Relaxed structures: P-3m1 La2O3(01-11) on I-42m Cu2ZnGeS4(001)

3 cells of La2O3(01-11) on 3 of Cu2ZnGeS4(001), with [11-2-3] along [110]; the film is strained by +3.6% and −2.2% in the plane and −0.1% along its normal. The learned potential PET-MAD placed the film on the substrate, for up to three pairs of terminations. DFT then relaxed up to 6 Å on each side of the interface, with the rest of the substrate held and the rest of the film rigid, and the same atoms of each slab alone.

The strained slab of P-3m1 La2O3(01-11) alone (42 La and 63 O atoms), relaxed in r2SCAN+rVV10:
105
Lattice="5.2623 5.2623 0 -10.5246 5.2623 0 0 0 33.6" pbc="T T F"
O 1.71 1.823 7.073
O -1.798 3.577 7.073
O -5.306 5.331 7.073
La 0.425 3.69 7.671
La -3.084 5.444 7.671
La -6.592 7.197 7.671
O 3.517 4.539 8.103
O 0.008 6.294 8.103
O -3.501 8.047 8.103
La -2.741 1.704 8.229
La -6.25 3.458 8.229
La -9.758 5.212 8.228
O -0.48 1.847 8.879
O -3.989 3.601 8.879
O -7.497 5.355 8.879
O 0.911 4.06 9.932
O -2.597 5.814 9.932
O -6.105 7.568 9.932
La 3.193 4.224 10.579
La -0.315 5.978 10.579
La -3.824 7.732 10.579
O -2.853 1.476 10.787
O -6.361 3.23 10.787
O -9.87 4.984 10.787
La -0.083 2.206 11.154
La -3.592 3.961 11.155
La -7.1 5.714 11.155
O 2.175 2.325 11.817
O -1.333 4.08 11.817
O -4.841 5.834 11.817
O 3.559 4.623 12.908
O 0.051 6.377 12.908
O -3.457 8.132 12.908
La 2.304 6.533 13.574
La -1.204 8.287 13.574
La -4.713 10.041 13.574
O -0.205 2.013 13.838
O -3.713 3.767 13.838
O -7.221 5.521 13.838
La 2.551 2.755 14.097
La -0.957 4.509 14.097
La -4.466 6.263 14.097
O 1.292 4.663 14.768
O -2.216 6.417 14.768
O -5.724 8.171 14.768
O -2.622 1.7 15.873
O -6.13 3.455 15.873
O -9.638 5.209 15.873
La -0.369 1.856 16.539
La -3.877 3.61 16.539
La -7.385 5.364 16.539
O 2.385 2.598 16.803
O -1.123 4.352 16.803
O -4.631 6.106 16.803
La 1.632 5.095 17.061
La -1.876 6.849 17.061
La -5.384 8.603 17.061
O 3.882 5.249 17.732
O 0.374 7.003 17.732
O -3.134 8.757 17.732
O -0.032 2.286 18.838
O -3.54 4.04 18.838
O -7.048 5.794 18.838
La 2.221 2.442 19.503
La -1.287 4.196 19.503
La -4.795 5.95 19.503
O 1.467 4.938 19.767
O -2.041 6.692 19.767
O -5.55 8.446 19.767
La 4.222 5.68 20.026
La 0.714 7.434 20.026
La -2.794 9.188 20.026
O -2.299 2.326 20.697
O -5.807 4.08 20.697
O -9.315 5.834 20.697
O 2.578 2.84 21.786
O -0.93 4.594 21.786
O -4.438 6.348 21.786
La 1.322 4.723 22.428
La -2.186 6.478 22.428
La -5.695 8.232 22.428
O 4.11 5.45 22.799
O 0.602 7.204 22.799
O -2.907 8.958 22.799
La -1.929 2.702 23.012
La -5.438 4.456 23.012
La -8.946 6.21 23.012
O 0.348 2.874 23.65
O -3.161 4.628 23.65
O -6.669 6.383 23.65
O 1.725 5.062 24.692
O -1.784 6.816 24.692
O -5.292 8.57 24.692
La 3.981 5.206 25.333
La 0.473 6.96 25.333
La -3.035 8.714 25.333
O -2.273 2.378 25.465
O -5.781 4.132 25.465
O -9.289 5.886 25.465
La 0.821 3.222 25.91
La -2.687 4.976 25.91
La -6.195 6.73 25.91
O 3.05 3.347 26.49
O -0.459 5.101 26.49
O -3.967 6.855 26.49
